Relaxed structures: Fm-3m Pt(100) on Cmmm BiTi8O7(010)

9 cells of Pt(100) on 3 of BiTi8O7(010), with [011] along [101]; the film is strained by +3.4% and −2.3% in the plane and −0.5% along its normal. The learned potential PET-MAD placed the film on the substrate, for up to three pairs of terminations. DFT then relaxed up to 6 Å on each side of the interface, with the rest of the substrate held and the rest of the film rigid, and the same atoms of each slab alone.

The strained slab of Fm-3m Pt(100) alone (Pt54), relaxed in r2SCAN+rVV10:
54
Lattice="3.0122 7.7975 0 -9.0365 0 0 0 0 23.04" pbc="T T F"
Pt -0.081 0.021 6.72
Pt -2.759 0.888 6.72
Pt -5.436 1.754 6.72
Pt 0.923 2.62 6.72
Pt -1.754 3.487 6.72
Pt -4.431 4.353 6.72
Pt 1.928 5.219 6.72
Pt -0.75 6.086 6.72
Pt -3.428 6.952 6.72
Pt -4.6 0.021 8.623
Pt -7.278 0.887 8.623
Pt -0.919 1.754 8.623
Pt -3.596 2.62 8.623
Pt -6.273 3.486 8.623
Pt 0.086 4.353 8.623
Pt -2.592 5.219 8.623
Pt -5.269 6.085 8.623
Pt 1.09 6.952 8.623
Pt -0.084 0.02 10.555
Pt -2.761 0.886 10.555
Pt -5.439 1.753 10.556
Pt 0.92 2.619 10.555
Pt -1.757 3.486 10.556
Pt -4.434 4.352 10.556
Pt 1.924 5.218 10.555
Pt -0.753 6.085 10.555
Pt -3.431 6.951 10.555
Pt -4.602 0.02 12.493
Pt -7.28 0.886 12.493
Pt -0.921 1.753 12.493
Pt -3.598 2.619 12.493
Pt -6.276 3.486 12.493
Pt 0.083 4.352 12.493
Pt -2.594 5.218 12.493
Pt -5.272 6.085 12.493
Pt 1.087 6.951 12.493
Pt -0.085 0.019 14.443
Pt -2.763 0.886 14.443
Pt -5.44 1.752 14.443
Pt 0.919 2.618 14.443
Pt -1.759 3.485 14.443
Pt -4.436 4.351 14.443
Pt 1.923 5.218 14.443
Pt -0.754 6.084 14.443
Pt -3.432 6.95 14.443
Pt -4.603 0.02 16.345
Pt -7.28 0.886 16.345
Pt -0.921 1.753 16.345
Pt -3.599 2.619 16.345
Pt -6.276 3.486 16.345
Pt 0.083 4.352 16.345
Pt -2.595 5.218 16.345
Pt -5.272 6.085 16.345
Pt 1.087 6.951 16.345
